Relaxed surfaces of Th2ZnAs2O2 (P-4m2)

Miller indices refer to the conventional cell with roughly a = 4.0 Å, c = 8.7 Å. A slab's termination, or an adsorbate's site, needn't be the most stable one. Unless it was free, the lattice is the bulk crystal's, which may come from another functional.

A (102) slab (8 As, 8 O, 8 Th and 4 Zn atoms), relaxed in r2SCAN with the first 14 atoms held:
28
Lattice="3.9535 0 0 0 11.6735 0 0 0 25.7996" pbc="T T F"
O 0 3.159 10.718
Zn 0 8.996 10.718
As 0 6.542 11.146
Th 0 0.822 11.254
Th 1.977 4.157 11.638
As 1.977 10.11 11.745
O 1.977 1.82 12.173
O 0 0.481 13.627
Zn 0 6.318 13.627
As 0 3.864 14.055
Th 0 9.817 14.162
Th 1.977 1.479 14.546
As 1.977 7.432 14.653
O 1.977 10.815 15.081
O 0 5.746 7.844
Zn 0 11.379 8.097
As 0 9.047 8.199
As 1.977 1.183 8.495
Th 0 3.606 8.47
Th 1.977 6.888 8.752
O 1.977 4.448 9.21
O 0 9.518 16.528
Zn 0 3.648 16.923
As 0 1.13 16.999
Th 0 7.11 17.167
Th 1.977 10.478 17.312
As 1.977 4.934 17.571
O 1.977 8.309 17.982

A (112) slab (10 As, 10 O, 10 Th and 5 Zn atoms), relaxed in r2SCAN:
35
Lattice="5.5911 0 0 0 10.2474 0 0 0 25.8533" pbc="T T F"
As 4.278 9.375 7.912
Th 1.357 3.933 8.148
O 0.125 2.152 8.326
O 2.69 2.18 8.342
As 4.163 5.094 8.381
Zn 5.169 7.255 8.451
Th 1.432 0.219 8.689
Th 4.206 2.376 10.054
As 1.422 7.667 10.137
Zn 2.923 5.709 10.524
O 0.072 0.582 10.639
O 2.799 0.552 10.608
As 1.445 3.716 11.004
Th 4.228 8.954 11.016
Th 1.426 0.94 12.553
As 4.219 6.198 12.573
Zn 5.512 4.146 12.927
O 0.055 9.27 12.927
O 2.801 9.27 12.927
As 4.219 2.094 13.28
Th 1.426 7.352 13.3
As 1.445 4.576 14.849
Th 4.228 9.586 14.837
O 0.072 7.71 15.214
O 2.799 7.741 15.245
Zn 2.923 2.583 15.329
As 1.422 0.626 15.716
Th 4.206 5.916 15.799
Th 1.432 8.074 17.164
Zn 5.169 1.037 17.402
As 4.163 3.198 17.473
O 0.125 6.141 17.527
O 2.69 6.112 17.511
Th 1.357 4.36 17.706
As 4.278 9.165 17.941

A (111) slab (16 As, 16 O, 16 Th and 8 Zn atoms), relaxed in r2SCAN:
56
Lattice="5.5911 0 0 0 18.0625 0 0 0 26.2531" pbc="T T F"
Th 1.383 14.657 8.418
As 4.192 16.03 8.419
Th 4.124 6.246 8.763
As 1.355 7.343 8.847
O 0.133 13.035 9.094
O 2.684 13.039 9.093
O 2.889 4.412 9.278
O 5.439 4.437 9.305
As 1.434 1.217 9.415
As 4.224 9.964 9.694
Th 4.197 2.686 10.018
Th 1.433 11.228 10.031
Zn 5.577 17.369 10.012
Zn 2.81 17.307 10.137
Zn 0.052 8.26 10.707
Th 4.201 13.712 10.684
Th 1.383 5.054 10.881
As 1.423 15.385 11.178
As 4.218 6.389 11.644
O 2.821 3.285 11.831
O 5.588 3.282 11.832
O 0.063 12.18 11.767
O 2.774 12.18 11.751
As 4.205 0.162 12.052
As 1.401 9.216 12.507
Th 1.408 1.538 12.592
Th 4.205 10.519 12.712
Zn 5.476 16.295 12.966
Zn 2.681 7.337 13.287
Th 1.409 13.113 13.541
Th 4.204 4.032 13.661
As 4.196 14.417 13.746
As 1.409 5.408 14.201
O 0.026 2.285 14.422
O 2.792 2.288 14.421
O 2.858 11.453 14.486
O 5.569 11.452 14.502
As 1.422 17.243 14.609
As 4.219 8.248 15.075
Th 4.178 0.515 15.372
Zn 2.848 15.373 15.546
Th 1.405 9.921 15.569
Zn 0.015 6.325 16.116
Th 1.402 2.884 16.235
Zn 2.782 6.263 16.241
Th 4.229 12.405 16.222
As 1.429 13.668 16.56
As 4.229 4.353 16.838
O 2.644 1.133 16.948
O 0.093 1.158 16.975
O 2.929 10.597 17.159
O 5.479 10.594 17.16
As 4.151 16.289 17.406
Th 1.328 17.387 17.49
As 1.396 7.603 17.834
Th 4.178 8.975 17.835

A (213) slab (14 As, 14 O, 14 Th and 7 Zn atoms), relaxed in r2SCAN with the first 21 atoms held:
49
Lattice="8.8404 0 0 -1.7681 10.0937 0 0 0 25.4858" pbc="T T F"
As 0.884 6.864 10.819
Th 3.536 8.538 10.823
O 3.536 0.063 10.863
O 6.188 0.528 11.615
Zn 5.304 5.575 11.615
Th 4.42 2.147 11.654
As 7.072 3.821 11.659
As 6.188 7.793 12.323
Th 0 9.467 12.328
O 0 0.992 12.367
O 2.652 1.457 13.119
Zn 1.768 6.504 13.119
Th 0.884 3.076 13.158
As 3.536 4.75 13.163
Th 7.072 0.303 13.832
As 2.652 8.722 13.827
O 5.304 1.922 13.871
O 7.956 2.386 14.623
Zn 7.072 7.433 14.623
Th 6.188 4.005 14.662
As 0 5.679 14.667
As -0.751 5.253 7.772
O 0.054 8.432 7.897
Th 1.658 6.768 8.043
Th 2.781 0.242 8.734
As 5.281 1.904 8.661
O 2.545 8.697 8.711
Zn 3.88 3.788 8.938
As 4.401 6.067 9.266
Th 7.117 7.616 9.284
O 5.44 9.2 9.49
As 1.735 2.902 10.028
Zn -0.072 4.621 9.987
Th 7.865 1.148 10.137
O -0.843 9.767 10.086
Th 3.62 1.281 15.306
O 1.735 2.802 15.41
As -0.847 9.672 15.431
Zn 1.007 8.034 15.585
O 4.315 3.334 16.034
Th 2.774 4.905 16.163
As 5.48 6.52 16.344
Th -0.115 2.202 16.745
As 6.191 0.577 16.814
O 7.264 3.88 16.789
Zn 3.912 8.339 16.778
Th -0.611 5.761 17.48
O 0.915 4.135 17.61
As 1.818 7.385 17.762

A (203) slab (14 As, 14 O, 14 Th and 7 Zn atoms), relaxed in r2SCAN with the first 17 atoms held:
49
Lattice="3.9535 0 0 0 20.8727 0 0 0 27.1015" pbc="T T F"
Th 1.977 0.157 11.882
Zn 0 14.133 11.924
Th 0 17.673 11.966
O 0 8.353 12.737
As 0 11.763 12.69
O 1.977 18.79 12.737
As 1.977 15.38 12.785
Th 1.977 9.47 13.508
Zn 0 2.573 13.551
Th 0 6.113 13.593
As 0 0.203 14.316
As 1.977 3.82 14.412
O 1.977 7.23 14.364
O 0 17.666 14.364
Th 1.977 18.783 15.135
Zn 0 11.887 15.177
Th 0 15.427 15.22
O 0 1.128 7.846
As 0 4.567 7.811
Th 1.977 2.47 8.573
Th 0 20.03 8.792
Zn 0 16.08 9.016
As 1.977 17.582 9.221
O 1.977 0.077 9.45
O 0 10.452 9.549
As 0 13.776 9.451
Zn 0 4.791 10.182
Th 1.977 11.68 10.235
Th 0 8.361 10.426
As 0 2.389 11.054
As 1.977 6.106 11.111
O 1.977 9.39 11.087
O 0 19.839 11.052
As 0 9.439 15.925
O 0 6.147 16.007
O 1.977 16.518 15.992
As 1.977 13.164 16.091
Th 1.977 7.116 16.664
Th 0 3.782 16.913
Zn 0 0.394 17.029
As 1.977 1.712 17.636
O 1.977 5.108 17.589
As 0 18.803 17.629
O 0 15.51 17.655
Zn 0 10.205 18.221
Th 1.977 16.624 18.242
Th 0 13.343 18.629
As 1.977 11.049 19.295
O 1.977 14.527 19.271

A (111) slab (8 As, 8 O, 8 Th and 4 Zn atoms), relaxed in r2SCAN with the first 12 atoms held:
28
Lattice="5.5911 0 0 2.7956 9.0313 0 0 0 25.8331" pbc="T T F"
Th 6.989 4.941 10.888
As 4.193 6.293 11.328
O 2.796 3.218 11.797
O 5.591 3.218 11.797
As 4.193 0.143 12.266
Th 1.398 1.495 12.707
Zn 2.796 7.301 13.127
Th 4.193 4.075 13.547
As 6.989 5.427 13.987
O 2.796 2.352 14.456
O 5.591 2.352 14.456
As 4.193 8.309 14.925
Th 4.166 5.792 8.525
As 6.975 7.113 8.558
O 2.897 4.16 9.186
O 5.48 4.187 9.21
As 1.422 1.074 9.483
Th 4.205 2.459 10.071
Zn 2.762 8.304 10.262
Zn 5.599 8.249 10.37
Th 4.165 0.765 15.607
Zn 5.612 6.381 15.894
Th 1.395 3.195 16.247
As 4.224 4.486 16.572
O 2.617 1.428 17.115
O 5.691 1.421 17.137
As 6.902 7.535 17.671
Th 4.118 8.723 17.766

A (001) slab (8 As, 8 O, 8 Th and 4 Zn atoms), relaxed in r2SCAN:
28
Lattice="5.5911 0 0 0 5.5911 0 0 0 32.7954" pbc="T T F"
Zn 0 0 8.119
As 1.412 1.412 9.273
As 4.179 4.179 9.273
Th 4.197 1.394 10.752
Th 1.394 4.197 10.752
O 0 0 12.148
O 2.796 0 12.09
O 0 2.796 12.09
O 2.796 2.796 12.09
Th 1.397 1.397 13.461
Th 4.194 4.194 13.461
As 4.19 1.401 14.883
As 1.401 4.19 14.883
Zn 0 0 16.395
Zn 2.796 2.796 16.4
As 1.395 1.395 17.913
As 4.196 4.196 17.913
Th 4.192 1.399 19.334
Th 1.399 4.192 19.334
O 2.796 2.796 20.647
O 0 0 20.705
O 2.796 0 20.705
O 0 2.796 20.705
Th 1.401 1.401 22.043
Th 4.19 4.19 22.043
As 4.208 1.383 23.523
As 1.383 4.208 23.523
Zn 2.796 2.796 24.676
